Relaxed surfaces of InGeTe (R-3m)

Miller indices refer to the conventional cell with roughly a = 4.3 Å, c = 37.9 Å. A slab's termination, or an adsorbate's site, needn't be the most stable one. Unless it was free, the lattice is the bulk crystal's, which may come from another functional.

A (0001) slab (2 Ge, 2 In and 2 Te atoms), relaxed in RPBE:
6
Lattice="4.2207 0 0 -2.1103 3.6552 0 0 0 23.3224" pbc="T T F"
Te 0 0 7.073
In 2.11 1.218 8.562
Ge 2.11 1.218 11.253
Ge 0 2.437 12.07
In 0 2.437 14.76
Te 0 0 16.25

A (0001) slab with N added as an adsorbate (6 Ge, 6 In, 1 N and 6 Te atoms), relaxed in RPBE with the first 12 atoms held:
19
Lattice="0 7.3105 0 -6.331 3.6552 0 0 0 23.3224" pbc="T T F"
Te 0 0 5.823
Te -2.11 3.655 5.823
Te -4.221 7.31 5.823
In -2.11 1.218 7.312
In -4.221 4.874 7.312
In 0 4.874 7.312
Ge -2.11 1.218 10.003
Ge -4.221 4.874 10.003
Ge 0 4.874 10.003
Ge -4.221 2.437 10.82
Ge 0 2.437 10.82
Ge -2.11 6.092 10.82
In 0 2.198 13.534
In -4.43 2.558 13.538
In -1.904 6.211 13.534
N -0.001 0 14.182
Te -2.108 3.655 14.948
Te -4.22 7.309 14.948
Te -0.027 0.016 16.296

A (0001) slab (6 Ge, 6 In and 6 Te atoms), relaxed in RPBE with the first 12 atoms held:
18
Lattice="0 7.3105 0 -6.331 3.6552 0 0 0 23.3224" pbc="T T F"
Te 0 0 5.823
Te -2.11 3.655 5.823
Te -4.221 7.31 5.823
In -2.11 1.218 7.312
In -4.221 4.874 7.312
In 0 4.874 7.312
Ge -2.11 1.218 10.003
Ge -4.221 4.874 10.003
Ge 0 4.874 10.003
Ge -4.221 2.437 10.82
Ge 0 2.437 10.82
Ge -2.11 6.092 10.82
In -4.225 2.44 13.508
In -0.001 2.433 13.508
In -2.107 6.095 13.508
Te 0 0 15.002
Te -2.111 3.656 14.996
Te -4.221 7.311 14.996

A (0001) slab with H added as an adsorbate (6 Ge, 1 H, 6 In and 6 Te atoms), relaxed in RPBE with the first 12 atoms held:
19
Lattice="0 7.3105 0 -6.331 3.6552 0 0 0 23.3224" pbc="T T F"
Te 0 0 5.823
Te -2.11 3.655 5.823
Te -4.221 7.31 5.823
In -2.11 1.218 7.312
In -4.221 4.874 7.312
In 0 4.874 7.312
Ge -2.11 1.218 10.003
Ge -4.221 4.874 10.003
Ge 0 4.874 10.003
Ge -4.221 2.437 10.82
Ge 0 2.437 10.82
Ge -2.11 6.092 10.82
In -4.311 2.489 13.511
In -0.101 2.482 13.534
In -2.2 6.157 13.534
Te -2.218 3.729 15.044
Te -4.339 7.366 15.044
Te -0.251 0.145 15.319
H -1.572 0.907 16.148

A (0001) slab with H added as an adsorbate (6 Ge, 1 H, 6 In and 6 Te atoms), relaxed in RPBE with the first 12 atoms held:
19
Lattice="0 7.3105 0 -6.331 3.6552 0 0 0 23.3224" pbc="T T F"
Te 0 0 5.823
Te -2.11 3.655 5.823
Te -4.221 7.31 5.823
In -2.11 1.218 7.312
In -4.221 4.874 7.312
In 0 4.874 7.312
Ge -2.11 1.218 10.003
Ge -4.221 4.874 10.003
Ge 0 4.874 10.003
Ge -4.221 2.437 10.82
Ge 0 2.437 10.82
Ge -2.11 6.092 10.82
H -1.845 1.065 12.8
In -0.325 2.253 13.541
In -2.113 6.465 13.541
In -4.262 2.461 13.553
Te -2.199 3.833 14.951
Te -4.419 7.299 14.951
Te -6.283 3.627 15.256

A (0001) slab with H added as an adsorbate (6 Ge, 1 H, 6 In and 6 Te atoms), relaxed in RPBE with the first 12 atoms held:
19
Lattice="0 7.3105 0 -6.331 3.6552 0 0 0 23.3224" pbc="T T F"
Te 0 0 5.823
Te -2.11 3.655 5.823
Te -4.221 7.31 5.823
In -2.11 1.218 7.312
In -4.221 4.874 7.312
In 0 4.874 7.312
Ge -2.11 1.218 10.003
Ge -4.221 4.874 10.003
Ge 0 4.874 10.003
Ge -4.221 2.437 10.82
Ge 0 2.437 10.82
Ge -2.11 6.092 10.82
In -3.892 2.247 13.543
In 0 2.817 13.543
In -2.439 5.902 13.543
Te 0 0 14.504
Te -2.11 3.655 15.326
Te -4.221 7.31 15.326
H 0 0 16.188
